Relaxed crystal structures

CsAg (Fm-3m), relaxed in r2SCAN+rVV10:
{"group": "Fm-3m", "cell": {"a": 7.449}, "sites": [["Cs", "4a", 0, 0, 0], ["Ag", "4b", 0.5, 0.5, 0.5]]}
